Relaxed structures from a DFT study of CH3CH2CH2 adsorbed on Ni/Si-terminated NiSi(010) (axes b < a < c)

They can include metastable forms and reference structures, such as a clean host or a free molecule. Learned potentials proposed many of the starting structures, and made any amorphous part.

A slab (C3H7Ni40Si40), relaxed in rev-vdW-DF2 with the first 32 atoms held:
90
Lattice="11.2008 0 0 -5.6004 10.3126 0 0 0 25" pbc="T T F"
Ni 1.742 0.04 6
Ni 7.342 0.04 6
Si -0.473 0.931 6
Si 5.128 0.931 6
Ni 1.058 2.618 6
Ni 6.659 2.618 6
Si 3.273 3.509 6
Si 8.873 3.509 6
Ni 1.742 5.196 6
Ni 7.343 5.196 6
Si -0.473 6.087 6
Si 5.128 6.087 6
Ni 1.058 7.774 6
Ni 6.659 7.774 6
Si -2.328 8.666 6
Si 3.273 8.666 6
Si 2.328 1.647 7.682
Si 7.928 1.647 7.682
Ni -1.058 2.538 7.682
Ni 4.542 2.538 7.682
Si 0.473 4.225 7.682
Si 6.073 4.225 7.682
Ni -1.742 5.117 7.682
Ni 3.858 5.117 7.682
Si -3.273 6.803 7.682
Si 2.328 6.803 7.682
Ni -1.058 7.695 7.682
Ni 4.542 7.695 7.682
Si 0.473 9.382 7.682
Si 6.073 9.382 7.682
Ni -1.742 10.273 7.682
Ni 3.858 10.273 7.682
Si 5.165 0.94 9.326
Si 3.256 3.526 9.331
Ni 7.363 5.198 9.34
Si -0.462 6.086 9.341
Si 5.151 6.1 9.338
Ni 1.057 7.784 9.347
Si -2.353 8.67 9.342
Ni 1.721 0.053 9.394
Ni 7.358 0.051 9.367
Si -0.491 0.947 9.373
Ni 1.043 2.628 9.355
Ni 6.679 2.632 9.355
Si 8.894 3.491 9.381
Ni 1.739 5.205 9.353
Ni 6.651 7.795 9.366
Si 3.273 8.681 9.358
Si 2.377 1.689 11.008
Ni 4.551 2.563 10.96
Si 0.457 4.197 11.044
Si 6.08 4.243 11.02
Ni -1.73 5.112 11.016
Ni 3.89 5.133 10.994
Si -3.264 6.783 11.029
Si 2.324 6.783 11.026
Ni -1.08 7.679 10.996
Ni 4.518 7.697 11.031
Si 0.434 9.37 11.017
Ni -1.718 10.287 10.966
Si 7.926 1.647 11.073
Ni -1.08 2.517 11.143
Si 6.027 9.394 11.078
Ni 3.873 10.288 11.082
Ni 1.806 0.1 12.482
Ni 7.271 0.066 12.558
Si 5.155 0.931 12.641
Ni 1.147 2.668 12.587
Ni 6.618 2.676 12.582
Ni 1.756 5.204 12.555
Ni 7.321 5.244 12.595
Ni 1.01 7.782 12.554
Ni 6.675 7.806 12.56
Si 3.103 8.636 12.594
Si -2.394 8.651 12.627
Si 3.292 3.508 12.669
Si 8.763 3.524 12.69
Si -0.401 6.031 12.663
Si 5.191 6.078 12.669
Si -0.349 0.921 12.782
C 10.244 0.631 14.579
H 9.241 1.083 14.691
H 0.7 2.98 14.653
H 4.509 9.853 14.694
H 0.986 0.646 15.533
C 0.011 1.153 15.647
C 0.214 2.662 15.606
H -0.741 3.208 15.667
H 0.873 3.012 16.414
H -0.372 0.865 16.642

A slab (C3H7Ni40Si40), relaxed in rev-vdW-DF2 with the first 32 atoms held:
90
Lattice="11.2008 0 0 -5.6004 10.3126 0 0 0 25" pbc="T T F"
Ni 1.742 0.04 6
Ni 7.342 0.04 6
Si -0.473 0.931 6
Si 5.128 0.931 6
Ni 1.058 2.618 6
Ni 6.659 2.618 6
Si 3.273 3.509 6
Si 8.873 3.509 6
Ni 1.742 5.196 6
Ni 7.343 5.196 6
Si -0.473 6.087 6
Si 5.128 6.087 6
Ni 1.058 7.774 6
Ni 6.659 7.774 6
Si -2.328 8.666 6
Si 3.273 8.666 6
Si 2.328 1.647 7.682
Si 7.928 1.647 7.682
Ni -1.058 2.538 7.682
Ni 4.542 2.538 7.682
Si 0.473 4.225 7.682
Si 6.073 4.225 7.682
Ni -1.742 5.117 7.682
Ni 3.858 5.117 7.682
Si -3.273 6.803 7.682
Si 2.328 6.803 7.682
Ni -1.058 7.695 7.682
Ni 4.542 7.695 7.682
Si 0.473 9.382 7.682
Si 6.073 9.382 7.682
Ni -1.742 10.273 7.682
Ni 3.858 10.273 7.682
Si 5.148 0.949 9.33
Ni 1.041 2.623 9.341
Si 3.252 3.521 9.337
Si 8.867 3.507 9.343
Ni 7.349 5.202 9.344
Si -0.444 6.093 9.342
Si -2.361 8.673 9.328
Ni 7.36 0.045 9.356
Ni 1.725 0.051 9.358
Si -0.489 0.915 9.379
Ni 6.665 2.632 9.351
Ni 1.752 5.214 9.367
Si 5.131 6.105 9.357
Ni 1.082 7.792 9.395
Ni 6.646 7.789 9.367
Si 3.294 8.679 9.374
Si 7.943 1.622 11.043
Si 2.32 1.666 11.024
Ni -1.069 2.532 11.02
Ni 4.512 2.554 10.993
Si 0.465 4.204 11.027
Si 6.077 4.207 11.022
Ni -1.719 5.104 10.997
Ni 3.883 5.121 11.029
Si -3.236 6.791 11.017
Ni -1.082 7.705 10.969
Si 0.421 9.424 11.006
Ni -1.751 10.301 10.964
Si 2.374 6.817 11.081
Ni 4.529 7.705 11.084
Si 6.074 9.377 11.071
Ni 3.88 10.255 11.137
Ni 0.994 7.84 12.484
Ni 1.779 0.092 12.58
Ni 7.255 0.09 12.582
Ni 6.645 2.631 12.553
Ni 1.079 2.669 12.597
Ni 1.727 5.226 12.56
Ni 7.39 5.201 12.556
Si -0.405 6.077 12.619
Si 5.294 6.055 12.599
Ni 6.728 7.798 12.56
Si -2.358 8.661 12.645
Si -0.362 0.948 12.679
Si 5.112 0.936 12.668
Si 8.801 3.45 12.673
Si 3.21 3.496 12.672
Si 3.15 8.659 12.784
C 3.76 8.368 14.579
H 7.727 0.418 14.659
H 3.889 7.276 14.692
H 4.766 8.814 14.69
H 1.818 8.396 15.535
C 8.208 0.094 15.612
C 2.797 8.895 15.65
H 9.169 0.629 15.677
H 7.553 0.447 16.422
H 3.179 8.602 16.644

A slab (C3H7Ni40Si40), relaxed in rev-vdW-DF2 with the first 32 atoms held:
90
Lattice="11.2008 0 0 -5.6004 10.3126 0 0 0 25" pbc="T T F"
Ni 1.742 0.04 6
Ni 7.342 0.04 6
Si -0.473 0.931 6
Si 5.128 0.931 6
Ni 1.058 2.618 6
Ni 6.659 2.618 6
Si 3.273 3.509 6
Si 8.873 3.509 6
Ni 1.742 5.196 6
Ni 7.343 5.196 6
Si -0.473 6.087 6
Si 5.128 6.087 6
Ni 1.058 7.774 6
Ni 6.659 7.774 6
Si -2.328 8.666 6
Si 3.273 8.666 6
Si 2.328 1.647 7.682
Si 7.928 1.647 7.682
Ni -1.058 2.538 7.682
Ni 4.542 2.538 7.682
Si 0.473 4.225 7.682
Si 6.073 4.225 7.682
Ni -1.742 5.117 7.682
Ni 3.858 5.117 7.682
Si -3.273 6.803 7.682
Si 2.328 6.803 7.682
Ni -1.058 7.695 7.682
Ni 4.542 7.695 7.682
Si 0.473 9.382 7.682
Si 6.073 9.382 7.682
Ni -1.742 10.273 7.682
Ni 3.858 10.273 7.682
Ni 7.36 0.042 9.338
Ni 1.744 0.051 9.345
Si -0.459 0.933 9.335
Si 5.147 0.942 9.342
Ni 1.059 2.629 9.348
Si 8.851 3.517 9.343
Si -0.442 6.096 9.333
Si -2.337 8.682 9.337
Ni 6.651 2.64 9.368
Si 3.272 3.524 9.358
Ni 1.755 5.207 9.366
Ni 7.326 5.207 9.384
Si 5.112 6.103 9.371
Ni 1.075 7.788 9.357
Ni 6.648 7.783 9.367
Si 3.288 8.647 9.377
Si 2.324 1.623 11.032
Si 7.935 1.627 11.024
Ni -1.078 2.525 10.993
Ni 4.52 2.541 11.03
Si 0.443 4.211 11.022
Ni -1.712 5.125 10.986
Si -3.216 6.823 11.006
Ni -1.047 7.719 10.979
Si 0.483 9.399 11.027
Si 6.045 9.379 11.026
Ni -1.712 10.286 11.009
Ni 3.867 10.274 11.003
Si 6.029 4.245 11.079
Ni 3.87 5.129 11.076
Si 2.329 6.805 11.071
Ni 4.517 7.679 11.131
Ni 7.395 5.255 12.509
Ni 6.722 7.827 12.526
Ni 1.738 0.048 12.563
Ni 7.33 0.092 12.597
Ni 1.012 2.621 12.56
Ni 6.673 2.65 12.555
Si 3.11 3.475 12.603
Si 8.803 3.484 12.624
Ni 1.684 5.221 12.561
Si -0.424 6.096 12.643
Ni 1.041 7.837 12.586
Si -0.419 0.874 12.676
Si 5.196 0.923 12.67
Si -2.347 8.655 12.669
Si 3.186 8.693 12.697
Si 5.234 6.082 12.774
C 4.628 5.873 14.578
H 3.601 6.279 14.625
H 4.548 4.795 14.81
H 7.434 5.699 14.9
H 5.777 7.598 15.243
C 5.552 6.57 15.589
C 6.854 5.814 15.837
H 6.658 4.802 16.224
H 5.011 6.687 16.544
H 7.499 6.342 16.554

A slab (C3H7Ni40Si40), relaxed in rev-vdW-DF2 with the first 32 atoms held:
90
Lattice="11.2008 0 0 -5.6004 10.3126 0 0 0 25" pbc="T T F"
Ni 1.742 0.04 6
Ni 7.342 0.04 6
Si -0.473 0.931 6
Si 5.128 0.931 6
Ni 1.058 2.618 6
Ni 6.659 2.618 6
Si 3.273 3.509 6
Si 8.873 3.509 6
Ni 1.742 5.196 6
Ni 7.343 5.196 6
Si -0.473 6.087 6
Si 5.128 6.087 6
Ni 1.058 7.774 6
Ni 6.659 7.774 6
Si -2.328 8.666 6
Si 3.273 8.666 6
Si 2.328 1.647 7.682
Si 7.928 1.647 7.682
Ni -1.058 2.538 7.682
Ni 4.542 2.538 7.682
Si 0.473 4.225 7.682
Si 6.073 4.225 7.682
Ni -1.742 5.117 7.682
Ni 3.858 5.117 7.682
Si -3.273 6.803 7.682
Si 2.328 6.803 7.682
Ni -1.058 7.695 7.682
Ni 4.542 7.695 7.682
Si 0.473 9.382 7.682
Si 6.073 9.382 7.682
Ni -1.742 10.273 7.682
Ni 3.858 10.273 7.682
Ni 7.349 0.046 9.346
Si -0.448 0.937 9.344
Si 8.845 3.518 9.334
Si -0.46 6.107 9.334
Ni 1.062 7.79 9.346
Ni 6.645 7.781 9.342
Si -2.346 8.674 9.339
Si 3.267 8.669 9.341
Ni 1.752 0.057 9.364
Si 5.134 0.947 9.355
Ni 1.079 2.633 9.391
Ni 6.649 2.632 9.366
Si 3.291 3.523 9.371
Ni 1.756 5.202 9.363
Ni 7.328 5.206 9.36
Si 5.116 6.073 9.377
Si 7.96 1.63 11.022
Ni -1.084 2.545 10.983
Si 0.412 4.257 10.999
Ni -1.754 5.145 10.98
Si -3.282 6.823 11.029
Si 2.352 6.798 11.03
Ni -1.088 7.706 11.004
Ni 4.536 7.697 11.012
Si 0.475 9.36 11.027
Si 6.072 9.366 11.028
Ni -1.718 10.273 11.022
Ni 3.885 10.263 11.007
Si 2.378 1.661 11.076
Ni 4.53 2.545 11.075
Si 6.068 4.222 11.069
Ni 3.881 5.104 11.125
Ni 1.016 2.69 12.489
Ni 1.67 5.248 12.533
Ni 7.383 0.04 12.56
Ni 1.735 0.075 12.564
Si -0.391 0.928 12.623
Si 5.28 0.892 12.605
Ni 6.715 2.637 12.558
Si 8.823 3.508 12.645
Ni 7.361 5.251 12.581
Ni 1.056 7.786 12.561
Ni 6.675 7.829 12.599
Si -0.461 6.083 12.671
Si 5.22 6.116 12.68
Si 3.209 8.605 12.682
Si -2.391 8.654 12.676
Si 3.172 3.517 12.785
H 4.929 3.596 14.546
C 3.852 3.344 14.562
H 3.785 2.281 14.861
H 3.097 5.278 15.191
H 2.047 3.924 15.612
C 3.105 4.235 15.561
H 4.779 4.542 16.92
C 3.734 4.196 16.954
H 3.733 3.172 17.358
H 3.187 4.84 17.658

A slab (C3H7Ni40Si40), relaxed in rev-vdW-DF2 with the first 32 atoms held:
90
Lattice="11.2008 0 0 -5.6004 10.3126 0 0 0 25" pbc="T T F"
Ni 1.742 0.04 6
Ni 7.342 0.04 6
Si -0.473 0.931 6
Si 5.128 0.931 6
Ni 1.058 2.618 6
Ni 6.659 2.618 6
Si 3.273 3.509 6
Si 8.873 3.509 6
Ni 1.742 5.196 6
Ni 7.343 5.196 6
Si -0.473 6.087 6
Si 5.128 6.087 6
Ni 1.058 7.774 6
Ni 6.659 7.774 6
Si -2.328 8.666 6
Si 3.273 8.666 6
Si 2.328 1.647 7.682
Si 7.928 1.647 7.682
Ni -1.058 2.538 7.682
Ni 4.542 2.538 7.682
Si 0.473 4.225 7.682
Si 6.073 4.225 7.682
Ni -1.742 5.117 7.682
Ni 3.858 5.117 7.682
Si -3.273 6.803 7.682
Si 2.328 6.803 7.682
Ni -1.058 7.695 7.682
Ni 4.542 7.695 7.682
Si 0.473 9.382 7.682
Si 6.073 9.382 7.682
Ni -1.742 10.273 7.682
Ni 3.858 10.273 7.682
Si 5.159 0.939 9.332
Si 3.261 3.524 9.333
Ni 1.743 5.207 9.345
Ni 7.362 5.197 9.338
Si -0.459 6.09 9.336
Si 5.151 6.099 9.338
Ni 1.058 7.786 9.347
Si -2.35 8.673 9.343
Ni 1.723 0.051 9.389
Ni 7.355 0.052 9.367
Si -0.49 0.947 9.374
Ni 1.046 2.627 9.364
Ni 6.677 2.631 9.357
Si 8.89 3.491 9.379
Ni 6.652 7.797 9.369
Si 3.273 8.684 9.359
Si 2.385 1.673 11.002
Ni 4.552 2.561 10.974
Si 0.45 4.219 11.03
Si 6.079 4.243 11.022
Ni -1.731 5.116 11.007
Ni 3.886 5.129 10.994
Si -3.265 6.78 11.025
Si 2.326 6.782 11.028
Ni -1.078 7.68 10.996
Ni 4.519 7.697 11.027
Si 0.44 9.367 11.021
Ni -1.716 10.281 10.985
Si 7.927 1.648 11.072
Ni -1.081 2.523 11.138
Si 6.026 9.403 11.082
Ni 3.875 10.29 11.086
Ni 1.79 0.107 12.504
Ni 1.144 2.679 12.535
Ni 6.666 7.802 12.549
Ni 7.28 0.062 12.56
Si 5.171 0.935 12.645
Ni 6.63 2.681 12.584
Ni 1.749 5.204 12.561
Ni 7.321 5.247 12.596
Ni 1.016 7.778 12.559
Si -2.406 8.643 12.618
Si 3.112 8.633 12.599
Si 3.278 3.506 12.677
Si 8.773 3.535 12.69
Si -0.409 6.031 12.672
Si 5.185 6.072 12.667
Si -0.359 0.958 12.793
H 9.092 0.832 14.556
C 10.195 0.831 14.598
H 5.03 9.02 14.833
H -3.961 10.291 14.986
H -0.71 1.779 15.086
C 5.125 9.957 15.415
C -4.627 10.143 15.857
H 4.485 9.822 16.304
H -4.255 9.266 16.406
H 1.077 0.716 16.503
